Relaxed surfaces of La4Si3 (I-43d)

Miller indices refer to the conventional cell with roughly a = 9.3 Å. A slab's termination, or an adsorbate's site, needn't be the most stable one. Unless it was free, the lattice is the bulk crystal's, which may come from another functional.

A (100) slab (24 La and 18 Si atoms), relaxed in r2SCAN+rVV10:
42
Lattice="9.3019 0 0 0 9.3019 0 0 0 29.5929" pbc="T T F"
La 2.614 5.621 7.98
La 7.623 8.1 8.568
Si 5.003 6.875 9.141
Si 1.166 7.612 9.414
La 3.851 0.406 9.526
La 5.354 3.955 9.688
Si 6.884 1.312 10.009
Si 2.395 3.493 10.038
La 8.769 4.433 10.687
La 0.561 0.992 10.906
Si 9.163 7.327 11.397
La 2.875 6.474 11.741
La 6.255 7.726 11.923
Si 3.485 0.115 12.441
Si 5.859 4.744 12.489
La 6.371 1.803 13.05
La 2.986 3.105 13.11
Si 0.003 2.467 13.601
La 8.682 5.405 14.155
La 0.632 8.803 14.213
Si 2.325 5.909 14.796
Si 6.976 8.274 14.796
La 5.27 5.405 15.438
La 4.019 8.803 15.38
Si 4.648 2.467 15.992
La 7.582 1.803 16.543
La 1.665 3.105 16.483
Si 8.094 4.744 17.103
Si 1.166 0.115 17.152
La 7.697 7.726 17.669
La 1.776 6.474 17.852
Si 4.79 7.327 18.196
La 4.09 0.992 18.687
La 5.184 4.433 18.906
Si 7.069 1.312 19.584
Si 2.256 3.493 19.555
La 8.599 3.955 19.904
La 0.799 0.406 20.067
Si 3.485 7.612 20.179
Si 8.95 6.875 20.451
La 6.33 8.1 21.024
La 2.037 5.621 21.613

A (321) slab (40 La and 30 Si atoms), relaxed in r2SCAN+rVV10 with the first 29 atoms held:
70
Lattice="8.0557 0 0 -2.6852 20.0944 0 0 0 29.4115" pbc="T T F"
Si 0.671 14.891 12.195
La 5.008 6.402 12.457
La 3.666 16.449 12.457
Si 4.699 3.05 12.817
La 0.98 8.145 12.792
La 3.666 10.571 12.89
Si 2.014 18.839 13.438
La 2.323 4.556 14.035
Si 0.671 1.974 14.06
La -0.362 17.03 14.133
Si -0.671 6.1 14.37
Si 0.671 11.124 14.37
La -1.599 13.635 14.37
La 2.429 13.635 14.37
Si 3.357 7.715 14.681
La 6.351 9.273 14.943
La 5.008 19.32 14.943
La 3.666 0.968 15.278
Si 4.699 15.968 15.303
La 6.351 3.395 15.376
Si 4.699 11.662 15.924
Si 0.671 14.891 16.546
La 2.323 17.474 16.521
La 2.323 9.854 16.619
Si 3.357 3.947 16.856
La 1.087 6.459 16.856
La 5.114 6.459 16.856
Si -0.671 19.018 16.856
Si 6.042 0.538 17.167
La 6.53 2.767 8.178
La 4.831 19.046 9.122
Si 4.857 0.614 9.449
Si 5.8 5.459 9.398
Si 3.526 16.313 9.36
La -0.166 7.746 9.535
La 3.852 8.023 9.594
Si 0.615 1.865 9.808
La 3.476 3.527 9.981
La 2.503 13.558 10.057
Si 1.804 10.165 10.301
La -1.812 15.357 10.406
La 1.151 17.884 10.49
Si 2.009 6.028 10.942
Si 6.033 9.056 11.532
La -0.377 4.182 11.637
La -0.454 11.653 11.6
Si -1.896 18.2 11.73
La 2.429 0.702 11.87
La 6.488 0.782 11.945
Si 4.709 13.345 11.966
La 0.991 2.036 17.357
La -0.35 12.122 17.364
Si -0.73 8.952 17.745
La 3.692 13.888 17.735
La -1.7 16.269 17.788
Si 7.365 4.483 18.226
Si 3.088 7.693 18.938
La 5.073 2.694 18.995
La 4.864 10.373 19.049
Si 2.118 11.78 19.197
Si 3.391 16.775 19.292
La 1.109 19.149 19.357
La 5.348 19.275 19.404
Si 6.135 13.441 19.539
La 1.949 4.672 19.633
La 0.873 14.779 19.878
Si 2.386 1.652 19.958
La 0.948 9.257 20.11
Si -0.82 17.216 20.596
La 5.067 15.496 21.314

A (211) slab (24 La and 18 Si atoms), relaxed in r2SCAN+rVV10 with the first 18 atoms held:
42
Lattice="8.0557 0 0 0 13.1549 0 0 0 26.6704" pbc="T T F"
La 3.666 0 11.255
La 7.693 6.577 11.255
La 5.008 8.979 11.617
La 0.98 10.753 11.617
La 2.429 3.289 12.13
La 6.457 3.289 12.13
Si 0.671 0.822 12.604
Si 4.699 5.755 12.604
La 2.323 7.465 13.516
La 6.351 12.268 13.516
Si 7.384 9.044 13.554
Si 3.357 10.688 13.554
Si 4.699 1.644 14.028
Si 0.671 4.933 14.028
La 2.323 0 15.053
La 6.351 6.577 15.053
La 7.693 2.402 15.415
La 3.666 4.176 15.415
La 2.508 1.99 8.037
La 6.536 4.587 8.037
La 7.877 9.716 8.485
La 3.849 10.016 8.485
Si 5.83 7.446 8.776
Si 1.802 12.286 8.776
Si 4.766 2.739 9.652
Si 0.738 3.838 9.652
La 7.531 0.806 9.778
La 3.503 5.771 9.778
Si 1.962 8.33 10.168
Si 5.989 11.402 10.168
La 1.075 9.811 16.204
La 5.103 9.922 16.204
Si 3.323 7.265 16.359
Si 7.35 12.468 16.359
Si 2.089 2.434 17.247
Si 6.117 4.143 17.247
La 4.881 1.056 17.403
La 0.853 5.522 17.403
Si 7.207 7.998 17.645
Si 3.179 11.735 17.645
La 0.977 0.103 18.628
La 5.005 6.475 18.628

A (431) slab (48 La and 36 Si atoms), relaxed in r2SCAN+rVV10 with the first 34 atoms held:
84
Lattice="8.0557 0 0 2.6852 27.3841 0 0 0 28.7279" pbc="T T F"
Si 6.042 7.899 12.171
La 7.693 10.474 12.381
La 5.008 5.082 12.801
Si 4.699 1.712 12.855
Si 4.699 11.981 12.855
Si 7.384 24.751 13.083
La 0.98 6.787 13.293
Si 8.727 13.56 13.311
Si 6.042 16.983 13.311
La 3.772 19.485 13.539
La 7.8 19.485 13.539
La 3.666 9.195 13.611
La 5.008 22.887 13.611
La 3.666 15.088 13.713
Si 0.671 0.527 13.995
La 2.323 3.101 14.205
La 10.379 25.094 14.625
Si 7.384 4.608 14.679
Si 10.07 21.723 14.679
Si 2.014 17.378 14.907
Si 3.357 6.188 15.135
Si 8.727 9.611 15.135
La 6.351 26.799 15.117
La 6.351 1.822 15.435
La 2.429 12.112 15.363
La 6.457 12.112 15.363
La 7.693 15.514 15.435
La 6.351 7.716 15.537
Si 6.042 20.538 15.819
La 7.693 23.112 16.029
La 5.008 17.721 16.449
Si 4.699 14.35 16.503
Si 4.699 24.619 16.503
Si 4.699 10.006 16.731
La 6.575 1.909 8.227
Si 8.944 22.739 8.812
La 10.266 25.455 8.8
La 7.926 20.091 9.2
Si 7.597 27.015 9.263
Si 5.827 4.457 9.692
La 3.589 21.62 9.728
Si 0.659 0.843 9.773
La 7.891 6.736 10.038
La 3.506 2.461 10.076
La 3.883 6.991 10.108
La 6.536 24.144 10.063
Si 3.504 15.195 10.613
La 4.788 17.866 10.669
Si 1.816 9.028 10.976
La 2.498 12.411 11.015
Si 2.04 19.406 11.077
Si 2.036 4.882 11.26
Si 6.08 20.94 11.345
Si 3.494 24.288 11.329
La 6.208 14.211 11.607
La 5.132 26.876 11.733
La 7.698 2.97 11.805
La 9.187 26.936 11.796
La 9.132 16.553 11.925
La 9.07 22.516 11.966
Si 3.445 2.3 16.825
La 9.077 19.424 16.926
Si 8.735 26.146 17.077
La 1.093 4.593 17.194
La 2.379 8.165 17.15
La 3.668 21.793 17.198
La 5.303 4.75 17.258
La 0.967 0.441 17.394
Si 8.505 13.165 17.526
La 2.216 15.77 17.899
La 7.374 10.128 18.038
Si 7.759 7.112 18.058
Si 7.513 17.174 18.157
Si 7.136 2.665 18.26
Si 3.447 18.776 18.694
Si 8.789 22.065 18.711
La 6.359 14.577 18.861
La 6.56 24.411 18.948
La 4.883 0.881 19.014
La 2.694 24.636 19.063
La 6.263 20.097 19.16
Si 5.006 26.694 19.724
Si 4.572 22.404 20.058
La 2.393 20.663 20.653

A (310) slab (32 La and 24 Si atoms), relaxed in r2SCAN+rVV10 with the first 25 atoms held:
56
Lattice="9.3019 0 0 -4.651 14.7076 0 0 0 27.0675" pbc="T T F"
La 0.627 2.148 11.894
Si -2.325 7.721 11.865
Si 0 11.398 11.865
Si 1.163 5.148 12.232
La 4.024 6.957 12.174
La 1.698 14.311 12.174
La 4.024 3.338 12.29
La -2.953 10.692 12.29
Si 6.976 2.574 12.6
La 0.627 8.147 12.571
Si 4.651 13.605 12.6
La -1.698 13.914 13.364
Si 3.488 9.56 13.703
La 7.604 5.206 14.042
Si 2.325 1.838 14.806
Si 4.651 5.515 14.806
La 0.627 10.973 14.835
La 8.675 1.074 15.116
La 6.349 8.428 15.116
La 1.698 4.809 15.232
La 4.024 12.163 15.232
Si 1.163 13.972 15.174
La 5.278 2.264 15.512
Si 0 7.721 15.541
Si -2.325 11.398 15.541
Si -1.212 6.781 8.184
La 2.972 2.385 8.373
La 5.315 7.968 8.914
Si 0.205 2.676 9.043
La 1.552 5.582 9.19
Si 2.257 13.712 9.235
La -0.579 12.886 9.334
La 6.52 1.936 9.381
La -0.546 9.259 9.411
Si -3.151 11.078 9.363
Si 4.532 4.661 9.569
La -4.123 14.016 9.594
Si 2.417 8.368 9.93
La 7.544 5.104 10.455
Si 3.48 0.721 10.727
La 2.981 11.1 10.946
La 2.944 8.002 16.431
Si 8.087 3.665 16.734
La -1.735 14.125 16.875
Si 2.303 10.731 17.571
La -0.659 9.813 17.736
La 5.174 5.119 17.782
Si 4.628 14.423 17.857
La 1.853 2.504 17.978
La -0.579 6.22 18.096
Si 6.137 8.102 18.106
La 1.733 13.589 18.075
Si 2.254 5.422 18.18
La 5.145 10.992 18.317
Si 4.783 1.556 18.385
La 7.582 1.984 19.047

A (210) slab (40 La and 30 Si atoms), relaxed in r2SCAN+rVV10:
70
Lattice="9.3019 0 0 0 20.7997 0 0 0 25.6432" pbc="T T F"
La 6.719 19.538 7.837
La 0.519 1.436 8.038
Si 0.201 19.27 8.314
La 2.839 10.307 8.556
Si 1.578 4.242 8.746
Si 6.956 1.464 8.842
La 4.045 2.38 8.816
La 4.131 5.998 8.886
Si 6.924 6.813 9.096
Si 8.133 14.668 9.103
La 2.969 18.761 9.167
La 0.517 7.145 9.38
Si 0.113 10.469 9.393
La 6.387 9.69 9.511
La 1.502 13.347 9.892
La 5.358 15.489 10.042
Si 4.447 12.349 10.05
La 7.621 4.016 10.338
La 8.77 17.11 10.438
Si 5.799 18.657 10.502
Si 2.382 0.558 10.64
Si 3.449 8.29 10.566
Si 2.446 16.165 10.921
La 8.713 20.539 11.042
La 7.476 12.627 11.065
Si 4.702 4.165 11.255
La 5.341 0.771 11.533
La 1.696 3.411 11.596
La 6.303 6.985 12.091
La 0.435 9.565 12.219
Si 9.283 6.258 12.258
La 3.813 10.678 12.506
Si 6.746 9.916 12.737
La 2.909 18.497 12.696
Si 8.173 2.08 12.822
Si 1.051 12.48 12.822
La 2.909 6.462 12.947
Si 6.746 15.043 12.906
La 3.813 14.282 13.137
La 0.435 15.394 13.425
Si 9.283 18.702 13.385
La 6.303 17.975 13.552
La 1.696 0.749 14.047
La 5.341 3.389 14.111
Si 4.702 20.795 14.388
La 8.713 4.421 14.602
La 7.476 12.333 14.579
Si 2.446 8.795 14.722
Si 2.382 3.602 15.003
Si 5.799 6.303 15.141
Si 3.449 16.669 15.077
La 8.77 7.849 15.205
La 7.621 0.144 15.305
La 5.358 9.471 15.601
Si 4.447 12.61 15.593
La 1.502 11.612 15.751
La 6.387 15.27 16.132
Si 0.113 14.49 16.251
La 0.517 17.815 16.264
La 2.969 6.198 16.477
Si 8.133 10.292 16.541
Si 6.924 18.147 16.548
La 4.045 1.779 16.827
Si 6.956 2.696 16.801
La 4.131 18.962 16.757
Si 1.578 20.718 16.897
La 2.839 14.653 17.088
Si 0.201 5.69 17.33
La 0.519 2.724 17.605
La 6.719 5.422 17.806

A (510) slab (48 La and 36 Si atoms), relaxed in r2SCAN+rVV10 with the first 32 atoms held:
84
Lattice="9.3019 0 0 -4.651 23.7153 0 0 0 26.2376" pbc="T T F"
La 4.024 22.383 11.121
Si 4.651 15.734 11.523
La -2.953 18.663 11.469
Si -2.325 21.663 11.523
Si 8.139 5.017 11.751
Si 2.325 12.086 11.979
La 1.698 15.086 12.033
Si 0 18.015 11.979
La -0.627 11.366 12.381
La 2.953 0.738 12.627
La 5.278 12.596 12.627
La 5.278 6.559 12.699
Si 5.814 9.577 12.663
La 2.953 18.416 12.699
La -0.627 7.789 12.945
Si 0 1.14 13.347
La 1.698 4.069 13.293
Si 2.325 7.069 13.347
Si -1.163 14.138 13.575
Si 4.651 3.42 13.803
Si 2.325 21.207 13.803
La 6.349 0.492 13.857
La -0.627 20.487 14.205
La 7.604 3.822 14.523
La 2.953 9.859 14.451
La 5.278 15.68 14.523
Si -3.488 18.699 14.487
La -4.024 21.717 14.451
La -0.627 16.91 14.769
La 1.698 13.19 15.117
Si 0 10.261 15.171
Si 2.325 16.19 15.171
La 2.313 22.366 7.899
Si -0.314 21.115 8.177
La -3.204 20.571 8.402
Si 3.461 10.756 8.476
Si -4.295 23.482 8.53
Si -2.485 17.606 8.649
Si 6.219 1.448 8.735
La 3.964 16.962 8.843
La 0.449 18.115 8.848
La 3.296 0.311 8.911
La 0.677 11.984 9.026
Si 1.455 15.098 9.09
La 7.563 6.296 9.184
La 4.146 13.399 9.298
La 6.199 9.637 9.587
Si 4.795 6.749 9.825
Si 3.279 19.731 9.778
Si -2.239 12.482 10.026
Si -0.124 8.705 10.088
La 1.843 5.953 10.209
La 8.783 2.178 10.436
Si 2.387 2.97 10.458
La -1.658 15.346 10.633
La 5.283 3.56 10.746
Si 5.921 0.405 10.825
La 2.876 9.322 10.883
La 0.512 21.076 11.008
Si -1.12 23.28 15.522
La 6.342 9.499 15.652
Si 4.739 12.481 15.701
Si 7.04 6.494 15.817
La 3.983 6.007 15.971
La 0.738 7.12 16.043
La 2.93 19.046 16.177
La 0.575 1.009 16.292
La -1.618 12.986 16.291
La 4.08 2.333 16.482
Si 1.353 4.058 16.485
La 1.833 22.347 16.841
Si 6.99 1.745 16.873
Si -0.004 19.496 17.107
Si 3.151 8.771 17.242
Si -2.309 15.754 17.267
La -2.915 18.678 17.413
Si 4.766 21.406 17.392
La 4.065 14.883 17.569
La 8.04 4.312 17.861
La 0.538 16.105 17.926
La 0.654 10.305 18.021
La -1.711 21.869 18.005
Si 1.553 13.153 18.122
La 4.011 11.349 18.287
